Relaxed surfaces of Sc2AlFeRu2 (Cmcm)

Miller indices refer to the conventional cell with roughly a = 5.2 Å, b = 9.0 Å, c = 8.2 Å. A slab's termination, or an adsorbate's site, needn't be the most stable one. Unless it was free, the lattice is the bulk crystal's, which may come from another functional.

A (001) slab (8 Al, 8 Fe, 16 Ru and 16 Sc atoms, net moment 20.9 μB), relaxed in r2SCAN:
48
Lattice="5.3169 0 0 0 8.7805 0 0 0 31.3214" pbc="T T F"
Al 0 0.073 7.492
Sc 2.658 1.696 8.091
Sc 0 5.965 8.146
Fe 0 1.534 9.467
Ru 1.298 3.685 9.529
Ru 4.019 3.685 9.529
Fe 2.658 5.874 9.512
Ru 1.406 8.07 9.474
Ru 3.911 8.07 9.474
Sc 2.658 1.443 11.05
Sc 0 5.817 11.051
Al 0 8.743 11.518
Al 2.658 4.373 11.575
Sc 0 2.904 12.088
Sc 2.658 7.276 12.072
Ru 1.378 0.727 13.587
Ru 3.938 0.727 13.587
Fe 2.658 2.871 13.622
Ru 1.289 5.119 13.623
Ru 4.028 5.119 13.623
Fe 0 7.255 13.599
Sc 0 2.92 15.121
Sc 2.658 7.306 15.113
Al 0 0.002 15.639
Al 2.658 4.388 15.682
Sc 2.658 1.47 16.201
Sc 0 5.865 16.209
Fe 0 1.52 17.7
Ru 1.28 3.663 17.735
Ru 4.037 3.663 17.735
Fe 2.658 5.916 17.723
Ru 1.37 8.052 17.699
Ru 3.947 8.052 17.699
Sc 2.658 1.486 19.234
Sc 0 5.895 19.249
Al 0 0.017 19.746
Al 2.658 4.428 19.804
Sc 0 2.947 20.272
Sc 2.658 7.354 20.27
Ru 1.36 0.705 21.793
Ru 3.957 0.705 21.793
Ru 1.252 5.101 21.848
Ru 4.065 5.101 21.848
Fe 0 7.297 21.809
Fe 2.658 2.856 21.855
Sc 0 2.694 23.231
Sc 2.658 7.206 23.175
Al 2.658 4.318 23.83

A (001) slab (4 Al, 4 Fe, 8 Ru and 8 Sc atoms, net moment 10.5 μB), relaxed in r2SCAN with the first 10 atoms held:
24
Lattice="5.1324 0 0 -2.3784 4.5481 0 0 0 30.786" pbc="T T F"
Sc 2.636 1.512 12.091
Ru 0.074 1.559 13.608
Fe -1.085 3.765 13.608
Ru 1.407 3.76 13.608
Sc 2.636 1.512 15.125
Al 0 0 15.661
Sc 0.118 3.036 16.196
Ru 1.347 0.788 17.713
Fe 3.839 0.783 17.713
Ru 2.68 2.989 17.713
Al -2.285 4.492 7.527
Sc 0.217 2.976 8.051
Ru 1.369 0.79 9.514
Fe 3.881 0.758 9.477
Ru 2.688 2.969 9.514
Sc 0.119 3.036 11.048
Al -2.362 4.538 11.554
Sc 0.118 3.036 19.239
Al -2.37 4.543 19.771
Sc 2.618 1.523 20.273
Ru 0.211 1.503 21.813
Fe -1.039 3.737 21.832
Ru 1.52 3.665 21.813
Sc 3.094 1.235 23.149

A (110) slab (6 Al, 6 Fe, 12 Ru and 12 Sc atoms, net moment 18.5 μB), relaxed in r2SCAN:
36
Lattice="5.1324 0 0 0 8.2107 0 0 0 27.1142" pbc="T T F"
Sc 2.618 4.579 7.536
Ru 4.741 6.158 7.513
Sc 2.618 7.737 7.536
Fe 1.266 2.053 8.294
Ru 3.62 2.053 8.373
Al 0.001 4.107 8.989
Al 0.001 8.209 8.989
Ru 1.345 6.158 9.737
Fe 3.826 6.158 9.771
Sc 2.628 0.543 10.53
Sc 2.628 3.563 10.53
Ru 0.079 2.053 10.579
Sc 0.105 4.643 12.034
Ru 2.644 6.158 11.984
Sc 0.105 7.673 12.034
Ru 1.41 2.053 12.786
Fe 4.049 2.053 12.784
Al 2.754 0 13.557
Al 2.754 4.105 13.557
Fe 1.459 6.158 14.33
Ru 4.098 6.158 14.328
Sc 0.271 0.538 15.08
Ru 2.864 2.053 15.13
Sc 0.271 3.567 15.08
Ru 0.297 6.158 16.535
Sc 2.88 4.648 16.585
Sc 2.88 7.668 16.585
Fe 1.682 2.053 17.343
Ru 4.163 2.053 17.377
Al 0.375 0.002 18.125
Al 0.375 4.104 18.125
Ru 1.888 6.158 18.741
Fe 4.242 6.158 18.82
Sc 2.89 0.473 19.578
Ru 0.767 2.053 19.601
Sc 2.89 3.632 19.578

A (112) slab (8 Al, 8 Fe, 16 Ru and 16 Sc atoms, net moment 23.5 μB), relaxed in r2SCAN:
48
Lattice="5.1324 0 0 -0.3756 12.2538 0 0 0 26.8631" pbc="T T F"
Sc 2.543 0.835 7.702
Fe 3.561 10.315 7.934
Ru 0.987 10.452 8.121
Sc -0.165 7.712 8.317
Ru 2.377 3.674 8.636
Al 2.437 6.153 8.77
Al 5.125 0.038 8.954
Ru 2.365 8.668 9.294
Sc -0.124 4.509 9.366
Ru 3.758 1.928 9.89
Fe 1.266 1.957 9.92
Sc 2.244 11.502 10.312
Sc -0.225 9.673 10.531
Fe 1.122 6.929 10.835
Ru 3.78 6.912 10.855
Sc 2.477 4.292 11.237
Ru 0.075 0.224 11.521
Al -0.022 2.779 11.918
Al 2.401 8.839 11.901
Ru -0.078 5.313 12.356
Sc 2.633 1.284 12.533
Ru 1.042 10.81 12.913
Fe 3.676 10.79 12.929
Sc -0.109 8.104 13.324
Sc 2.488 6.275 13.539
Fe 3.835 3.589 13.935
Ru 1.337 3.57 13.95
Sc 0.121 0.842 14.331
Ru 2.456 9.067 14.507
Al 2.401 11.6 14.945
Al -0.023 5.54 14.962
Ru 2.679 1.901 15.342
Sc -0.099 10.087 15.627
Fe 1.257 7.45 16.029
Ru 3.731 7.467 16.008
Sc 2.604 4.706 16.333
Sc 0.135 2.877 16.551
Fe 1.488 0.168 16.943
Ru 4.129 0.198 16.974
Sc 2.502 9.87 17.497
Ru 0.014 5.711 17.569
Al 2.761 2.088 17.909
Al -0.058 8.227 18.093
Ru 0.001 10.705 18.227
Sc 2.543 6.667 18.546
Ru 1.391 3.927 18.743
Fe 3.95 4.064 18.929
Sc 0.211 1.291 19.162

A (021) slab (12 Al, 12 Fe, 24 Ru and 24 Sc atoms, net moment 34 μB), relaxed in r2SCAN:
72
Lattice="9.6828 0 0 2.9196 10.2252 0 0 0 26.5146" pbc="T T F"
Al 2.967 10.208 7.574
Fe 7.346 0.668 7.966
Sc 4.322 1.531 8.023
Fe 8.701 5.809 7.953
Sc 5.742 6.651 8.021
Sc 9.297 2.835 8.482
Sc 10.764 8.025 8.483
Ru 1.806 0.909 9.098
Ru 3.973 8.502 9.104
Ru 2.512 3.477 9.155
Ru 3.205 5.934 9.159
Al 4.972 4.107 9.338
Al 6.382 9.236 9.345
Ru 6.632 2.215 9.7
Ru 7.38 4.84 9.692
Ru 8.075 7.345 9.68
Ru 8.82 9.95 9.686
Sc 10.282 5.362 10.211
Sc 8.809 0.247 10.301
Fe 1.179 2.441 10.909
Fe 2.622 7.529 10.906
Sc 4.008 1.64 10.966
Sc 5.449 6.717 10.972
Al 8.443 3.121 11.309
Al 9.89 8.231 11.298
Fe 6.005 3.818 11.69
Sc 3.167 4.624 11.719
Fe 7.45 8.928 11.684
Sc 4.631 9.736 11.731
Sc 6.571 0.892 12.375
Sc 8.038 5.994 12.352
Ru 10.206 4.045 12.941
Ru 10.901 6.516 12.938
Ru 11.65 9.149 12.949
Ru 9.452 1.412 12.952
Al 2.226 2.129 13.258
Al 3.675 7.245 13.257
Ru 3.933 0.225 13.566
Ru 4.682 2.858 13.577
Ru 5.378 5.329 13.574
Ru 6.131 7.962 13.563
Sc 9.013 8.482 14.14
Sc 7.546 3.38 14.163
Fe 8.133 0.446 14.831
Sc 2.734 4.75 14.796
Fe 9.578 5.556 14.825
Sc 4.189 9.863 14.783
Al 5.694 1.143 15.217
Al 7.14 6.253 15.206
Sc 10.135 2.657 15.542
Sc 11.576 7.734 15.549
Fe 3.279 1.845 15.609
Fe 4.722 6.933 15.606
Sc 6.775 9.127 16.214
Sc 5.302 4.012 16.304
Ru 7.509 2.029 16.835
Ru 8.204 4.534 16.823
Ru 8.951 7.159 16.815
Ru 9.683 9.649 16.828
Al 9.201 0.138 17.17
Al 10.611 5.267 17.177
Ru 1.928 0.872 17.411
Ru 2.696 3.44 17.356
Ru 3.388 5.897 17.36
Ru 4.095 8.465 17.416
Sc 4.819 1.349 18.032
Sc 6.286 6.539 18.032
Sc 9.842 2.723 18.494
Sc 11.261 7.843 18.491
Fe 8.237 8.706 18.548
Fe 6.883 3.565 18.562
Al 5.853 9.391 18.941

A (010) slab (6 Al, 6 Fe, 12 Ru and 12 Sc atoms, net moment 17.3 μB), relaxed in r2SCAN:
36
Lattice="5.3169 0 0 0 8.2107 0 0 0 26.7054" pbc="T T F"
Sc 2.658 0.458 7.545
Fe 0 2.053 7.498
Sc 2.658 3.647 7.545
Ru 1.436 6.158 8.413
Ru 3.881 6.158 8.413
Al 0 4.126 8.882
Al 0 8.19 8.882
Ru 1.373 2.053 9.604
Ru 3.944 2.053 9.604
Sc 2.658 4.645 10.467
Fe 0 6.158 10.505
Sc 2.658 7.671 10.467
Fe 2.658 2.053 11.785
Sc 0 0.538 11.864
Sc 0 3.567 11.864
Ru 1.277 6.158 12.665
Ru 4.04 6.158 12.665
Al 2.658 0 13.353
Al 2.658 4.105 13.353
Ru 1.277 2.053 14.04
Ru 4.04 2.053 14.04
Sc 0 4.643 14.841
Sc 0 7.673 14.841
Fe 2.658 6.158 14.92
Sc 2.658 0.539 16.238
Fe 0 2.053 16.2
Sc 2.658 3.566 16.238
Ru 1.373 6.158 17.101
Ru 3.944 6.158 17.101
Al 0 0.021 17.823
Al 0 4.084 17.823
Ru 1.436 2.053 18.292
Ru 3.881 2.053 18.292
Sc 2.658 4.564 19.16
Fe 0 6.158 19.207
Sc 2.658 7.752 19.16

A (011) slab (8 Al, 8 Fe, 16 Ru and 16 Sc atoms, net moment 22.3 μB), relaxed in r2SCAN:
48
Lattice="5.3169 0 0 0 12.0213 0 0 0 26.6881" pbc="T T F"
Sc 0 0.958 7.67
Ru 1.326 10.543 8.074
Ru 3.991 10.543 8.074
Sc 2.658 8.103 8.218
Fe 0 3.888 8.495
Al 0 6.407 8.761
Al 2.658 0.479 8.878
Fe 0 8.913 9.315
Sc 2.658 4.908 9.396
Ru 1.274 2.339 9.872
Ru 4.043 2.339 9.872
Sc 0 11.676 10.327
Sc 2.658 9.976 10.512
Ru 1.387 7.273 10.768
Ru 3.93 7.273 10.768
Sc 0 4.691 11.196
Fe 2.658 0.715 11.435
Al 2.658 3.238 11.834
Al 0 9.16 11.873
Fe 2.658 5.741 12.266
Sc 0 1.784 12.461
Ru 1.365 11.142 12.859
Ru 3.952 11.142 12.859
Sc 2.658 8.499 13.243
Sc 0 6.729 13.445
Ru 1.294 4.086 13.829
Ru 4.023 4.086 13.829
Sc 2.658 1.422 14.227
Fe 0 9.487 14.422
Al 2.658 6.068 14.815
Al 0 11.99 14.854
Fe 0 2.492 15.253
Sc 2.658 10.537 15.492
Ru 1.272 7.955 15.92
Ru 4.045 7.955 15.92
Sc 0 5.252 16.176
Sc 2.658 3.552 16.361
Ru 1.385 0.868 16.816
Ru 3.932 0.868 16.816
Sc 0 10.32 17.292
Fe 2.658 6.315 17.373
Al 0 2.728 17.81
Al 2.658 8.821 17.927
Fe 2.658 11.34 18.193
Sc 0 7.125 18.47
Ru 1.332 4.685 18.614
Ru 3.985 4.685 18.614
Sc 2.658 2.249 19.018

A (111) slab (12 Al, 12 Fe, 24 Ru and 24 Sc atoms, net moment 35.2 μB), relaxed in r2SCAN with the first 28 atoms held:
72
Lattice="9.6828 0 0 -2.5213 9.9503 0 0 0 26.8737" pbc="T T F"
Sc 1.851 0.591 11.428
Sc 0.59 5.566 11.428
Ru 7.396 4.791 11.467
Ru 6.135 9.766 11.467
Al 4.941 4.093 11.836
Al 3.68 9.068 11.836
Sc -0.391 2.62 12.243
Ru 2.486 3.395 12.205
Sc -1.652 7.595 12.243
Ru 1.226 8.37 12.205
Sc 4.424 1.243 12.899
Sc 3.164 6.218 12.899
Fe 7.256 0.72 13.516
Ru 6.642 3.134 13.52
Fe 5.996 5.695 13.516
Ru 5.382 8.109 13.52
Al 0 0 13.825
Al -1.261 4.975 13.825
Ru 1.78 1.841 14.13
Fe 1.166 4.255 14.134
Ru 0.519 6.816 14.13
Fe -0.095 9.231 14.134
Sc 3.998 3.732 14.751
Sc 2.737 8.707 14.751
Ru 5.936 1.58 15.445
Sc 8.813 2.355 15.407
Ru 4.675 6.555 15.445
Sc 7.553 7.33 15.407
Ru 0.664 3.179 7.625
Sc 3.279 3.764 7.607
Al 7.784 2.244 7.861
Al 6.462 7.213 7.973
Sc 2.17 0.892 8.339
Ru 5.322 1.888 8.341
Sc 0.908 5.704 8.287
Ru 4.103 6.582 8.379
Sc 5.986 4.44 8.936
Sc 4.502 9.371 8.859
Ru -0.285 1.373 9.569
Fe -0.92 3.91 9.564
Ru -1.501 6.414 9.566
Fe -2.238 8.871 9.61
Al 0.193 8.219 9.834
Al 1.481 3.207 9.921
Ru 4.494 0.085 10.096
Ru 3.236 5.059 10.131
Fe 3.876 2.483 10.166
Fe 2.596 7.483 10.152
Sc 6.726 1.956 10.731
Sc 5.464 6.941 10.771
Al 3.482 0.872 15.769
Al 2.235 5.826 15.824
Ru 1.035 0.174 16.223
Sc 6.566 4.371 16.219
Ru -0.203 5.131 16.214
Sc 5.302 9.343 16.329
Sc 1.673 2.966 16.792
Sc 0.461 7.955 16.818
Ru 2.608 9.794 17.375
Fe 4.527 2.49 17.462
Fe 3.28 7.435 17.46
Ru 3.968 4.894 17.568
Al 6.934 1.746 17.833
Al 5.735 6.771 17.805
Ru -2.012 8.456 17.904
Fe -0.18 1.172 18.132
Ru 8.627 3.563 18.106
Fe 8.121 5.99 18.058
Sc 2.754 0.565 18.627
Sc 1.228 5.291 18.686
Ru 2.759 3.178 19.064
Sc 5.993 4.166 19.199

A (101) slab (10 Al, 10 Fe, 20 Ru and 20 Sc atoms, net moment 30.1 μB), relaxed in r2SCAN:
60
Lattice="8.7805 0 0 0 9.7819 0 0 0 26.0573" pbc="T T F"
Fe 7.291 7.982 7.614
Sc 1.429 4.305 8.338
Sc 2.932 9.165 8.33
Al 4.385 4.939 8.549
Al 8.761 0.068 8.562
Ru 8.067 2.66 8.632
Ru 5.191 7.46 8.609
Ru 0.653 7.432 8.695
Ru 3.663 2.565 8.767
Sc 5.878 0.456 8.893
Sc 7.296 5.36 8.935
Fe 1.492 1.755 9.66
Fe 2.876 6.631 9.67
Sc 5.872 3.045 10.515
Sc 7.305 7.937 10.534
Ru 3.651 1.009 10.709
Ru 0.751 5.911 10.713
Ru 8.02 1.025 10.825
Al 0.009 3.478 10.847
Ru 5.138 5.9 10.826
Al 4.374 8.354 10.815
Sc 2.944 3.913 11.071
Sc 1.459 8.804 11.066
Fe 5.897 0.298 11.914
Fe 7.266 5.19 11.935
Sc 1.48 1.534 12.719
Sc 2.911 6.435 12.719
Al 4.39 2.001 13.029
Ru 5.138 4.467 12.994
Al 0 6.892 13.029
Ru 8.033 9.359 12.977
Ru 0.748 4.425 13.08
Ru 3.642 9.316 13.064
Sc 7.301 2.468 13.338
Sc 5.87 7.348 13.339
Fe 2.884 3.704 14.144
Fe 1.514 8.593 14.122
Sc 5.836 0.089 14.986
Sc 7.321 4.979 14.991
Al 8.771 0.524 15.21
Ru 0.761 2.976 15.233
Al 4.406 5.43 15.242
Ru 3.643 7.884 15.231
Ru 5.129 2.992 15.348
Ru 8.03 7.873 15.344
Sc 2.908 0.957 15.542
Sc 1.476 5.846 15.523
Fe 7.288 2.247 16.398
Fe 5.904 7.153 16.387
Sc 1.484 8.424 17.123
Sc 2.903 3.546 17.164
Ru 5.117 1.436 17.29
Ru 0.713 1.342 17.425
Ru 3.59 6.323 17.448
Ru 8.127 6.352 17.363
Al 0.019 3.933 17.496
Al 4.396 8.845 17.508
Sc 5.849 4.618 17.727
Sc 7.351 9.479 17.72
Fe 1.489 5.802 18.444

A (113) slab (10 Al, 10 Fe, 20 Ru and 20 Sc atoms, net moment 29.6 μB), relaxed in r2SCAN with the first 18 atoms held:
60
Lattice="5.1324 0 0 2.0027 15.9242 0 0 0 26.4076" pbc="T T F"
Ru 3.409 13.761 11.148
Fe 6.051 13.757 11.15
Sc 2.636 0.545 11.288
Ru 5.059 4.511 11.922
Al 2.378 8.13 12.14
Ru 4.831 11.75 12.358
Sc 2.121 15.715 12.992
Ru 1.347 2.5 13.133
Fe 3.839 2.504 13.13
Sc 2.497 5.253 13.247
Al 4.757 14.144 13.313
Sc 5.014 7.111 13.378
Fe 3.672 9.86 13.495
Ru 6.163 9.864 13.493
Sc 2.26 12.573 13.633
Ru 2.68 0.614 14.268
Al 5.132 4.234 14.485
Ru 2.452 7.853 14.703
Al 2.014 15.862 7.52
Ru 2.437 3.603 7.942
Sc 4.951 7.625 8.42
Fe 3.509 10.239 8.472
Al 2.451 5.976 8.612
Sc 2.108 12.974 8.631
Ru 6.047 10.296 8.694
Sc 4.667 15.036 8.722
Fe 1.263 1.664 8.844
Ru 3.802 1.685 8.822
Sc 5.027 4.307 8.905
Ru 2.354 8.389 9.561
Al 4.722 12.068 9.786
Ru 2.097 15.628 10.048
Sc 2.491 3.715 10.612
Fe 1.118 6.406 10.75
Ru 3.78 6.394 10.788
Sc 4.884 9.2 10.927
Al 5.114 2.106 10.985
Sc 2.224 11.016 11.028
Sc 4.899 11.797 15.318
Fe 3.451 14.52 15.496
Ru 6.085 14.533 15.528
Sc 5.271 1.37 15.575
Al 2.375 10.273 15.62
Sc 2.619 3.179 15.697
Ru 3.735 5.985 15.84
Fe 1.257 5.964 15.88
Sc 5.023 8.672 16
Ru 2.313 12.674 16.708
Al 2.755 0.314 16.837
Ru 5.151 3.991 17.071
Sc 2.492 8.069 17.714
Ru 3.784 10.705 17.653
Fe 6.305 10.708 17.776
Ru 1.424 2.068 17.928
Sc 4.776 13.241 17.873
Sc 2.212 15.356 17.925
Al 5.074 6.409 18.022
Fe 3.976 2.135 18.149
Sc 2.565 4.757 18.203
Ru 5.062 8.797 18.667
